Relaxed structures from a DFT study of the reaction O-H* + AlEt3 → O-AlEt2* + C2H6 (first ligand exchange) on hydroxylated α-Al2O3(0001), with 15.3 bridging OH per nm²

They can include metastable forms and reference structures, such as a clean host or a free molecule. Learned potentials proposed many of the starting structures, and made any amorphous part.

A slab (Al49H21O84), relaxed in r2SCAN+rVV10 with the first 35 atoms held:
154
Lattice="12.5758 0 0 -6.2879 10.891 0 0 0 25" pbc="T T F"
Al 0.001 0 6
Al 8.085 1.556 6
Al 3.594 3.112 6
Al -0.897 4.668 6
Al 7.187 6.224 6
Al 2.696 7.78 6
Al -1.796 9.335 6
O 11.002 0.59 6.137
O 1.299 1.069 6.137
O 3.871 1.453 6.137
O 6.511 2.146 6.137
O 9.383 2.625 6.137
O -0.621 3.009 6.137
O 2.019 3.702 6.137
O 4.892 4.181 6.137
O 7.464 4.565 6.137
O -2.472 5.258 6.137
O 0.401 5.737 6.137
O 2.972 6.121 6.137
O 5.612 6.814 6.137
O -4.091 7.293 6.137
O -1.519 7.677 6.137
O 1.121 8.369 6.137
O 3.994 8.848 6.137
O 6.565 9.233 6.137
O -3.37 9.925 6.137
O -0.498 10.404 6.137
O 2.074 10.789 6.137
Al 5.391 1.038 7.002
Al 0.899 2.594 7.002
Al 8.984 4.149 7.002
Al 4.492 5.705 7.002
Al 0.001 7.261 7.002
Al -4.491 8.817 7.002
Al 3.594 10.373 7.002
Al 2.696 0.519 7.28
Al 10.78 2.075 7.281
Al 6.289 3.631 7.28
Al 1.798 5.187 7.28
Al -2.694 6.743 7.281
Al 5.39 8.298 7.28
Al 0.899 9.854 7.28
O 4.276 0.065 8.28
O 6.789 0.559 8.278
O 9.598 0.933 8.278
O -0.216 1.621 8.28
O 2.297 2.115 8.278
O 5.106 2.489 8.278
O 7.868 3.177 8.28
O 10.382 3.671 8.278
O 0.615 4.045 8.278
O 3.377 4.733 8.28
O 5.89 5.227 8.278
O 8.7 5.6 8.279
O -1.114 6.289 8.28
O 1.399 6.783 8.278
O 4.208 7.156 8.279
O 6.97 7.845 8.28
O -3.092 8.339 8.278
O -0.283 8.712 8.279
O 2.479 9.4 8.28
O 4.992 9.894 8.278
O -4.775 10.268 8.278
Al 8.086 1.555 9.15
Al 3.595 3.111 9.15
Al -0.896 4.667 9.151
Al 7.188 6.222 9.151
Al 2.696 7.778 9.151
Al -1.795 9.334 9.151
Al -6.287 10.89 9.15
Al 5.387 1.038 9.611
Al 0.896 2.594 9.611
Al 8.981 4.151 9.611
Al 4.489 5.706 9.61
Al -0.002 7.262 9.611
Al -4.493 8.818 9.611
Al 3.59 10.374 9.611
O 8.36 0.121 10.463
O 11.186 0.478 10.467
O 1.112 0.965 10.466
O 3.869 1.677 10.463
O 6.694 2.034 10.467
O 9.197 2.521 10.466
O -0.622 3.233 10.463
O 2.203 3.59 10.468
O 4.705 4.077 10.465
O 7.462 4.789 10.463
O -2.288 5.146 10.468
O 0.214 5.632 10.466
O 2.971 6.345 10.463
O 5.796 6.702 10.467
O 8.298 7.188 10.466
O -1.521 7.9 10.463
O 1.305 8.257 10.467
O 3.807 8.744 10.466
O 6.564 9.456 10.463
O -3.187 9.813 10.468
O -0.684 10.3 10.466
Al 2.696 0.518 11.386
Al 10.781 2.073 11.386
Al 6.289 3.63 11.385
Al 1.798 5.185 11.386
Al -2.693 6.741 11.386
Al 5.391 8.297 11.386
Al 0.9 9.853 11.387
Al 12.554 0.021 11.722
Al 8.063 1.577 11.722
Al 3.571 3.132 11.722
Al -0.92 4.688 11.722
Al 7.165 6.244 11.722
Al 2.673 7.8 11.721
Al -1.819 9.356 11.722
O 6.938 0.443 12.609
H 4.823 0.6 12.648
O 9.604 1.099 12.567
O -0.423 1.542 12.628
O 2.447 1.999 12.61
H 0.33 2.157 12.649
O 5.113 2.655 12.567
O 7.662 3.097 12.628
O -2.044 3.555 12.609
H 8.415 3.712 12.648
O 0.621 4.211 12.567
O 3.17 4.654 12.628
O 6.04 5.111 12.609
H 3.923 5.269 12.649
O 8.706 5.767 12.567
O -1.321 6.209 12.628
O 1.549 6.667 12.609
H -0.568 6.824 12.649
O 4.214 7.323 12.567
O 6.764 7.765 12.628
O -2.943 8.222 12.61
H 7.517 8.38 12.649
O -0.277 8.878 12.567
O 2.272 9.321 12.628
O 5.142 9.778 12.61
H 3.024 9.936 12.649
O -4.768 10.435 12.568
O -2.219 10.877 12.628
H 7.333 0.159 13.437
H 2.847 1.712 13.434
H -1.646 3.268 13.435
H 6.438 4.824 13.435
H 1.946 6.381 13.435
H -2.547 7.936 13.436
H 5.541 9.491 13.434
H 9.772 1.357 13.472
H 5.282 2.913 13.472
H 0.789 4.472 13.472
H 8.875 6.024 13.472
H 4.382 7.583 13.472
H -0.11 9.137 13.473
H -4.602 10.697 13.472

A slab (Al50C6H36O84), relaxed in r2SCAN+rVV10 with the first 35 atoms held:
176
Lattice="12.5758 0 0 -6.2879 10.891 0 0 0 25" pbc="T T F"
Al 0.001 0 6
Al 8.085 1.556 6
Al 3.594 3.112 6
Al -0.897 4.668 6
Al 7.187 6.224 6
Al 2.696 7.78 6
Al -1.796 9.335 6
O 11.002 0.59 6.137
O 1.299 1.069 6.137
O 3.871 1.453 6.137
O 6.511 2.146 6.137
O 9.383 2.625 6.137
O -0.621 3.009 6.137
O 2.019 3.702 6.137
O 4.892 4.181 6.137
O 7.464 4.565 6.137
O -2.472 5.258 6.137
O 0.401 5.737 6.137
O 2.972 6.121 6.137
O 5.612 6.814 6.137
O -4.091 7.293 6.137
O -1.519 7.677 6.137
O 1.121 8.369 6.137
O 3.994 8.848 6.137
O 6.565 9.233 6.137
O -3.37 9.925 6.137
O -0.498 10.404 6.137
O 2.074 10.789 6.137
Al 5.391 1.038 7.002
Al 0.899 2.594 7.002
Al 8.984 4.149 7.002
Al 4.492 5.705 7.002
Al 0.001 7.261 7.002
Al -4.491 8.817 7.002
Al 3.594 10.373 7.002
Al 2.696 0.52 7.279
Al 10.779 2.074 7.282
Al 6.289 3.63 7.281
Al 1.799 5.187 7.281
Al -2.694 6.743 7.28
Al 5.389 8.298 7.279
Al 0.899 9.855 7.282
O 4.275 0.066 8.277
O 6.79 0.558 8.278
O 9.597 0.935 8.278
O -0.216 1.623 8.279
O 2.298 2.115 8.277
O 5.108 2.488 8.279
O 7.871 3.177 8.28
O 10.382 3.676 8.284
O 0.617 4.048 8.281
O 3.378 4.732 8.28
O 5.89 5.226 8.274
O 8.704 5.601 8.284
O -1.114 6.287 8.283
O 1.397 6.78 8.28
O 4.206 7.155 8.277
O 6.968 7.845 8.276
O -3.091 8.337 8.277
O -0.286 8.709 8.282
O 2.478 9.4 8.279
O 4.992 9.895 8.275
O -4.776 10.268 8.276
Al -0.001 0 9.149
Al -0.892 4.667 9.146
Al 7.181 6.221 9.148
Al -1.798 9.338 9.149
Al 8.086 1.556 9.154
Al 3.597 3.109 9.153
Al 2.697 7.777 9.152
Al 5.39 1.036 9.613
Al 0.902 2.59 9.611
Al 8.982 4.153 9.617
Al 4.487 5.702 9.613
Al 0.001 7.263 9.61
Al -4.499 8.824 9.604
Al 3.591 10.372 9.611
O 8.284 7.19 10.448
O 8.363 0.123 10.464
O 11.185 0.478 10.462
O 1.116 0.96 10.462
O 3.871 1.672 10.464
O 6.698 2.031 10.468
O 9.201 2.526 10.471
O -0.626 3.231 10.455
O 2.208 3.588 10.463
O 4.709 4.073 10.466
O 7.458 4.787 10.456
O -2.269 5.161 10.494
O 0.207 5.641 10.489
O 2.969 6.341 10.464
O 5.793 6.697 10.465
O -1.525 7.875 10.477
O 1.309 8.255 10.462
O 3.809 8.74 10.461
O 6.561 9.456 10.459
O -3.182 9.81 10.459
O -0.684 10.29 10.459
Al 2.701 0.513 11.391
Al 10.78 2.069 11.39
Al 6.293 3.627 11.392
Al 1.811 5.179 11.399
Al -2.739 6.757 11.357
Al 5.389 8.295 11.386
Al 0.905 9.85 11.389
Al 12.556 0.015 11.717
Al 8.062 1.57 11.73
Al 3.577 3.127 11.726
Al -0.894 4.658 11.709
Al 7.16 6.239 11.723
Al 2.677 7.795 11.723
Al -1.808 9.353 11.721
O 0.642 4.196 12.544
O 8.73 5.778 12.515
O -0.266 8.862 12.534
O 6.933 0.437 12.603
O 9.609 1.111 12.571
O -0.417 1.543 12.606
O 2.447 1.994 12.604
H 0.34 2.154 12.624
O 5.118 2.653 12.568
O 7.665 3.096 12.626
O -2.028 3.574 12.626
H 8.424 3.703 12.64
O 3.179 4.65 12.626
O 6.05 5.111 12.616
O 1.542 6.667 12.608
H -0.487 6.839 12.631
O 4.216 7.319 12.565
O 6.763 7.768 12.611
O -2.943 8.212 12.569
H 7.508 8.392 12.628
O 2.279 9.319 12.617
O 5.137 9.78 12.601
O -4.768 10.429 12.567
O -2.219 10.864 12.627
H 4.823 0.587 12.663
H 3.931 5.265 12.657
H 3.034 9.93 12.651
O -1.22 6.195 12.787
H 5.505 9.507 13.444
H 7.276 0.151 13.453
H 9.774 1.344 13.485
H 2.81 1.731 13.453
H 5.285 2.896 13.479
H -1.658 3.273 13.461
H 0.762 4.415 13.472
H 6.423 4.843 13.46
H 8.93 5.83 13.456
H 1.883 6.393 13.464
H 4.381 7.553 13.478
H -2.768 8.06 13.5
H -0.123 9.021 13.467
H -4.61 10.688 13.475
H -0.179 2.788 14.727
Al -1.326 6.115 14.718
H 1.128 8.371 14.731
H 7.857 6.995 14.755
H 8.979 4.678 14.987
H -1.444 8.782 15.001
H 1.045 4.938 15.24
C -3.142 5.586 15.41
C -0.013 4.833 15.527
C -0.918 7.931 15.461
C -0.365 3.342 15.651
C 8.354 6.654 15.668
C 0.566 8.286 15.666
H -1.421 3.204 15.905
H -3.788 7.542 16.136
H 1.069 7.509 16.249
H 0.708 9.227 16.21
H 7.565 6.298 16.339
H 0.213 2.833 16.429
H -2.785 5.244 16.395
H -0.019 5.26 16.543
H -1.38 7.868 16.458

A slab (Al50C6H36O84), relaxed in r2SCAN+rVV10 with the first 35 atoms held:
176
Lattice="12.5758 0 0 -6.2879 10.891 0 0 0 25" pbc="T T F"
Al 0.001 0 6
Al 8.085 1.556 6
Al 3.594 3.112 6
Al -0.897 4.668 6
Al 7.187 6.224 6
Al 2.696 7.78 6
Al -1.796 9.335 6
O 11.002 0.59 6.137
O 1.299 1.069 6.137
O 3.871 1.453 6.137
O 6.511 2.146 6.137
O 9.383 2.625 6.137
O -0.621 3.009 6.137
O 2.019 3.702 6.137
O 4.892 4.181 6.137
O 7.464 4.565 6.137
O -2.472 5.258 6.137
O 0.401 5.737 6.137
O 2.972 6.121 6.137
O 5.612 6.814 6.137
O -4.091 7.293 6.137
O -1.519 7.677 6.137
O 1.121 8.369 6.137
O 3.994 8.848 6.137
O 6.565 9.233 6.137
O -3.37 9.925 6.137
O -0.498 10.404 6.137
O 2.074 10.789 6.137
Al 5.391 1.038 7.002
Al 0.899 2.594 7.002
Al 8.984 4.149 7.002
Al 4.492 5.705 7.002
Al 0.001 7.261 7.002
Al -4.491 8.817 7.002
Al 3.594 10.373 7.002
Al 2.695 0.518 7.282
Al 10.78 2.074 7.282
Al 6.29 3.63 7.281
Al 1.797 5.187 7.28
Al -2.695 6.743 7.279
Al 5.391 8.299 7.282
Al 0.899 9.855 7.28
O 4.275 0.067 8.279
O 6.789 0.559 8.277
O 9.599 0.932 8.279
O -0.215 1.623 8.281
O 2.297 2.122 8.287
O 5.109 2.492 8.28
O 7.87 3.175 8.28
O 10.382 3.669 8.277
O 0.618 4.045 8.284
O 3.377 4.731 8.284
O 5.887 5.223 8.281
O 8.698 5.599 8.276
O -1.116 6.289 8.275
O 1.401 6.78 8.278
O 4.204 7.153 8.28
O 6.969 7.844 8.278
O -3.093 8.338 8.275
O -0.285 8.712 8.276
O 2.48 9.401 8.277
O 4.993 9.894 8.279
O -4.775 10.269 8.277
Al 3.6 3.111 9.148
Al -0.902 4.667 9.146
Al 7.188 6.221 9.15
Al 2.694 7.781 9.148
Al -1.799 9.335 9.149
Al 0.002 0 9.154
Al 8.088 1.552 9.153
Al 5.392 1.035 9.611
Al 0.898 2.596 9.618
Al 8.977 4.146 9.613
Al 4.493 5.705 9.611
Al -0.007 7.27 9.604
Al -4.495 8.815 9.611
Al 3.594 10.372 9.613
O 0.197 5.633 10.447
O 8.362 0.117 10.463
O 11.187 0.476 10.469
O 1.112 0.962 10.46
O 3.865 1.678 10.452
O 6.697 2.032 10.465
O 9.2 2.517 10.468
O -0.618 3.234 10.47
O 2.209 3.617 10.502
O 4.691 4.079 10.492
O 7.458 4.783 10.46
O -2.293 5.141 10.466
O 2.975 6.321 10.479
O 5.797 6.703 10.459
O 8.299 7.182 10.46
O -1.523 7.898 10.46
O 1.311 8.257 10.453
O 3.81 8.734 10.463
O 6.564 9.455 10.464
O -3.187 9.811 10.46
O -0.682 10.295 10.461
Al 2.694 0.509 11.388
Al 10.783 2.069 11.396
Al 6.299 3.621 11.398
Al 1.749 5.208 11.359
Al -2.697 6.739 11.389
Al 5.397 8.293 11.391
Al 0.902 9.848 11.388
Al 12.555 0.016 11.728
Al 8.068 1.572 11.726
Al 3.589 3.102 11.716
Al -0.931 4.683 11.719
Al 7.167 6.237 11.718
Al 2.685 7.799 11.719
Al -1.817 9.351 11.718
O 1.545 6.658 12.539
O 6.94 0.438 12.605
H 4.814 0.602 12.642
O 9.607 1.097 12.571
O -0.419 1.54 12.626
O 2.428 2.007 12.553
H 0.339 2.148 12.649
O 5.122 2.635 12.562
O 7.659 3.091 12.627
O -2.038 3.553 12.618
O 0.629 4.246 12.588
O 6.016 5.112 12.567
O 8.703 5.761 12.564
O -1.322 6.209 12.62
H -0.58 6.838 12.632
O 4.217 7.313 12.569
O 6.768 7.76 12.616
O -2.952 8.223 12.597
H 7.522 8.373 12.648
O -0.278 8.873 12.566
O 2.271 9.31 12.626
O 5.139 9.773 12.606
O -4.766 10.437 12.57
O -2.221 10.872 12.608
H 8.401 3.717 12.669
H 4.025 5.242 12.664
H 3.022 9.926 12.662
O 3.268 4.625 12.814
H 7.314 0.164 13.445
H -2.597 7.955 13.447
H 9.772 1.346 13.48
H 2.659 1.807 13.463
H 5.32 2.807 13.484
H -1.649 3.279 13.452
H 0.684 4.592 13.483
H 6.251 4.882 13.468
H 8.863 5.987 13.48
H 1.735 6.492 13.467
H 4.365 7.552 13.485
H -0.121 9.133 13.474
H 5.502 9.498 13.451
H -4.582 10.667 13.481
H 5.875 6.606 14.659
H 3.773 1.183 14.792
Al 3.147 4.531 14.752
H 1.498 2.46 14.938
H 0.898 5.98 15.127
H 2.297 7.026 15.113
H 5.753 4.117 15.188
C 1.959 6.024 15.423
C 2.404 2.81 15.451
C 4.967 4.804 15.542
C 5.526 6.233 15.625
C 3.374 1.642 15.705
H 4.759 6.932 15.978
H 2.919 0.829 16.282
H 4.244 1.983 16.273
H 6.369 6.323 16.319
H 2.032 3.131 16.434
H 4.797 4.449 16.571
C 1.998 5.995 16.964
H 3.022 6.047 17.342
H 1.561 5.075 17.358
H 1.448 6.829 17.41

A slab (Al50C6H36O84), relaxed in r2SCAN+rVV10 with the first 35 atoms held:
176
Lattice="12.5758 0 0 -6.2879 10.891 0 0 0 25" pbc="T T F"
Al 0.001 0 6
Al 8.085 1.556 6
Al 3.594 3.112 6
Al -0.897 4.668 6
Al 7.187 6.224 6
Al 2.696 7.78 6
Al -1.796 9.335 6
O 11.002 0.59 6.137
O 1.299 1.069 6.137
O 3.871 1.453 6.137
O 6.511 2.146 6.137
O 9.383 2.625 6.137
O -0.621 3.009 6.137
O 2.019 3.702 6.137
O 4.892 4.181 6.137
O 7.464 4.565 6.137
O -2.472 5.258 6.137
O 0.401 5.737 6.137
O 2.972 6.121 6.137
O 5.612 6.814 6.137
O -4.091 7.293 6.137
O -1.519 7.677 6.137
O 1.121 8.369 6.137
O 3.994 8.848 6.137
O 6.565 9.233 6.137
O -3.37 9.925 6.137
O -0.498 10.404 6.137
O 2.074 10.789 6.137
Al 5.391 1.038 7.002
Al 0.899 2.594 7.002
Al 8.984 4.149 7.002
Al 4.492 5.705 7.002
Al 0.001 7.261 7.002
Al -4.491 8.817 7.002
Al 3.594 10.373 7.002
Al 2.695 0.518 7.282
Al 10.78 2.074 7.281
Al 6.291 3.631 7.28
Al 1.797 5.187 7.28
Al -2.695 6.743 7.279
Al 5.391 8.299 7.282
Al 0.899 9.855 7.279
O 4.276 0.067 8.28
O 6.789 0.558 8.275
O 9.6 0.931 8.278
O -0.214 1.621 8.28
O 2.297 2.121 8.285
O 5.109 2.492 8.282
O 7.87 3.176 8.278
O 10.382 3.67 8.274
O 0.62 4.045 8.284
O 3.377 4.731 8.284
O 5.888 5.223 8.28
O 8.698 5.6 8.277
O -1.117 6.29 8.275
O 1.401 6.782 8.277
O 4.204 7.152 8.283
O 6.97 7.845 8.279
O -3.093 8.339 8.277
O -0.285 8.712 8.278
O 2.479 9.4 8.277
O 4.993 9.893 8.279
O -4.774 10.27 8.279
Al 3.599 3.111 9.149
Al -0.902 4.666 9.144
Al 2.692 7.781 9.149
Al 0.002 0 9.154
Al 8.089 1.552 9.15
Al 7.188 6.222 9.152
Al -1.798 9.336 9.152
Al 5.393 1.035 9.612
Al 0.898 2.597 9.617
Al 8.979 4.146 9.611
Al 4.492 5.707 9.611
Al -0.008 7.27 9.604
Al -4.493 8.816 9.613
Al 3.594 10.37 9.613
O 0.198 5.636 10.444
O 8.364 0.115 10.462
O 11.189 0.475 10.467
O 1.116 0.97 10.471
O 3.862 1.676 10.453
O 6.706 2.032 10.454
O 9.203 2.517 10.464
O -0.626 3.232 10.455
O 2.219 3.607 10.501
O 4.695 4.086 10.49
O 7.462 4.785 10.461
O -2.292 5.144 10.463
O 2.965 6.316 10.479
O 5.803 6.699 10.46
O 8.3 7.185 10.464
O -1.523 7.901 10.462
O 1.309 8.251 10.461
O 3.808 8.731 10.458
O 6.567 9.457 10.465
O -3.187 9.813 10.467
O -0.681 10.297 10.465
Al 2.695 0.514 11.393
Al 10.784 2.07 11.391
Al 6.306 3.624 11.388
Al 1.747 5.199 11.356
Al -2.696 6.74 11.389
Al 5.398 8.293 11.39
Al 0.905 9.847 11.388
Al 12.553 0.015 11.73
Al 8.069 1.57 11.722
Al 3.598 3.104 11.718
Al -0.93 4.683 11.714
Al 7.167 6.24 11.726
Al 2.688 7.793 11.722
Al -1.816 9.353 11.723
O 5.148 2.629 12.511
O 0.636 4.22 12.52
O 4.232 7.303 12.528
O 6.942 0.438 12.605
H 4.828 0.597 12.636
O 9.609 1.097 12.566
O -0.42 1.541 12.626
O 2.462 2.014 12.623
H 0.333 2.154 12.648
O 7.671 3.093 12.622
O -2.039 3.554 12.611
O 6.035 5.107 12.603
O 8.708 5.763 12.564
O -1.32 6.206 12.617
O 1.555 6.65 12.572
H -0.579 6.835 12.631
O 6.766 7.76 12.625
O -2.945 8.223 12.605
O -0.275 8.872 12.569
O 2.274 9.309 12.621
O 5.132 9.774 12.599
O -4.766 10.444 12.573
O -2.216 10.877 12.621
H 8.424 3.706 12.655
H 4.01 5.261 12.665
H 7.519 8.373 12.66
H 3.03 9.92 12.658
O 3.274 4.623 12.82
H 7.317 0.168 13.447
H 5.336 2.727 13.445
H -2.577 7.949 13.447
H 9.776 1.34 13.477
H 2.836 1.731 13.462
H -1.662 3.288 13.453
H 0.754 4.41 13.455
H 6.375 4.828 13.456
H 8.876 5.995 13.477
H 1.706 6.488 13.505
H 4.412 7.405 13.463
H -0.114 9.133 13.475
H 5.462 9.488 13.454
H -4.607 10.689 13.485
H 2.891 7.945 14.719
Al 3.19 4.525 14.767
H 4.208 2.028 14.883
H 0.651 5.277 15.029
H 4.977 6.435 15
H 0.753 3.529 15.124
H 5.382 3.283 15.197
C 4.333 2.992 15.395
C 1.278 4.453 15.41
C 4.02 6.199 15.491
C 3.179 7.476 15.666
H 2.245 7.262 16.195
H 3.695 8.25 16.247
H 4.338 5.878 16.495
C 4.228 2.717 16.905
C 1.24 4.555 16.949
H 3.28 2.233 17.148
H 5.024 2.061 17.269
H 0.224 4.694 17.331
H 1.839 5.39 17.318
H 1.638 3.654 17.416
H 4.274 3.636 17.496

A slab (Al50C6H36O84), relaxed in r2SCAN+rVV10 with the first 35 atoms held:
176
Lattice="12.5758 0 0 -6.2879 10.891 0 0 0 25" pbc="T T F"
Al 0.001 0 6
Al 8.085 1.556 6
Al 3.594 3.112 6
Al -0.897 4.668 6
Al 7.187 6.224 6
Al 2.696 7.78 6
Al -1.796 9.335 6
O 11.002 0.59 6.137
O 1.299 1.069 6.137
O 3.871 1.453 6.137
O 6.511 2.146 6.137
O 9.383 2.625 6.137
O -0.621 3.009 6.137
O 2.019 3.702 6.137
O 4.892 4.181 6.137
O 7.464 4.565 6.137
O -2.472 5.258 6.137
O 0.401 5.737 6.137
O 2.972 6.121 6.137
O 5.612 6.814 6.137
O -4.091 7.293 6.137
O -1.519 7.677 6.137
O 1.121 8.369 6.137
O 3.994 8.848 6.137
O 6.565 9.233 6.137
O -3.37 9.925 6.137
O -0.498 10.404 6.137
O 2.074 10.788 6.137
Al 5.39 1.038 7.002
Al 0.899 2.594 7.002
Al 8.984 4.149 7.002
Al 4.492 5.705 7.002
Al 0.001 7.261 7.002
Al -4.49 8.817 7.002
Al 3.594 10.373 7.002
Al 2.695 0.518 7.282
Al 10.78 2.074 7.281
Al 6.291 3.631 7.28
Al 1.797 5.187 7.28
Al -2.695 6.743 7.28
Al 5.391 8.299 7.282
Al 0.899 9.855 7.28
O 4.276 0.067 8.28
O 6.789 0.558 8.276
O 9.598 0.931 8.277
O -0.214 1.622 8.28
O 2.297 2.121 8.284
O 5.108 2.492 8.281
O 7.87 3.176 8.279
O 10.382 3.67 8.275
O 0.62 4.045 8.284
O 3.377 4.731 8.283
O 5.888 5.224 8.28
O 8.698 5.599 8.278
O -1.116 6.29 8.276
O 1.4 6.782 8.278
O 4.205 7.152 8.282
O 6.971 7.844 8.279
O -3.092 8.339 8.278
O -0.284 8.713 8.278
O 2.478 9.4 8.277
O 4.993 9.893 8.276
O -4.774 10.27 8.278
Al 3.6 3.111 9.146
Al -0.903 4.666 9.148
Al 2.693 7.781 9.15
Al 0.002 -0.001 9.152
Al 8.088 1.553 9.151
Al 7.188 6.222 9.153
Al -1.797 9.336 9.153
Al 5.393 1.035 9.612
Al 0.898 2.596 9.616
Al 8.979 4.147 9.613
Al 4.492 5.707 9.611
Al -0.008 7.27 9.605
Al -4.492 8.815 9.613
Al 3.593 10.37 9.611
O 0.199 5.636 10.448
O 8.363 0.116 10.463
O 11.189 0.474 10.462
O 1.118 0.969 10.468
O 3.863 1.675 10.454
O 6.701 2.031 10.461
O 9.202 2.516 10.462
O -0.624 3.233 10.457
O 2.219 3.606 10.498
O 4.697 4.084 10.489
O 7.461 4.785 10.464
O -2.291 5.142 10.467
O 2.965 6.318 10.477
O 5.803 6.699 10.459
O 8.301 7.185 10.464
O -1.522 7.901 10.463
O 1.309 8.253 10.462
O 3.807 8.733 10.456
O 6.567 9.457 10.462
O -3.187 9.814 10.467
O -0.682 10.297 10.466
Al 2.695 0.513 11.394
Al 10.783 2.07 11.387
Al 6.304 3.623 11.397
Al 1.75 5.2 11.357
Al -2.695 6.739 11.39
Al 5.397 8.294 11.388
Al 0.905 9.847 11.392
Al 12.554 0.012 11.724
Al 8.071 1.569 11.722
Al 3.596 3.103 11.711
Al -0.925 4.682 11.723
Al 7.167 6.24 11.726
Al 2.687 7.796 11.723
Al -1.817 9.354 11.724
O 5.134 2.635 12.534
O 0.644 4.222 12.53
O 4.232 7.308 12.523
O 6.943 0.439 12.607
H 4.824 0.601 12.645
O 9.611 1.097 12.566
O -0.418 1.542 12.609
O 2.462 2.018 12.626
H 0.336 2.155 12.616
O 7.674 3.094 12.617
O -2.035 3.552 12.615
O 6.033 5.109 12.606
H 4.014 5.276 12.63
O 8.708 5.763 12.565
O -1.32 6.208 12.62
O 1.553 6.655 12.573
H -0.577 6.835 12.636
O 6.766 7.761 12.623
O -2.946 8.223 12.604
O -0.277 8.875 12.572
O 2.274 9.308 12.627
O 5.134 9.775 12.597
O -4.767 10.447 12.573
O -2.218 10.878 12.622
H 8.425 3.71 12.652
H 7.521 8.372 12.658
H 3.029 9.92 12.663
O 3.278 4.638 12.792
H -2.58 7.95 13.448
H 7.316 0.174 13.451
H 9.777 1.345 13.475
H 2.84 1.728 13.461
H 5.259 2.805 13.469
H -1.657 3.281 13.456
H 0.803 4.401 13.465
H 6.362 4.843 13.469
H 8.875 5.99 13.48
H 1.716 6.494 13.504
H 4.398 7.437 13.459
H -0.121 9.145 13.477
H 5.469 9.488 13.45
H -4.613 10.693 13.485
H 0.439 2.52 14.688
Al 3.194 4.567 14.724
H 6.415 3.155 14.827
H 4.939 6.479 14.996
H 3.328 7.185 15.028
H 4.141 2.075 15.134
H 0.543 5.076 15.106
C 3.917 6.321 15.374
C 4.301 3.094 15.517
C 1.327 4.383 15.452
C 0.735 2.977 15.634
C 5.81 3.326 15.726
H 6.013 4.353 16.045
H 1.469 2.304 16.087
H -0.145 2.969 16.287
H 6.235 2.667 16.49
H 3.839 3.055 16.516
H 1.55 4.781 16.454
C 3.959 6.378 16.911
H 4.513 5.536 17.334
H 2.954 6.338 17.338
H 4.428 7.291 17.29
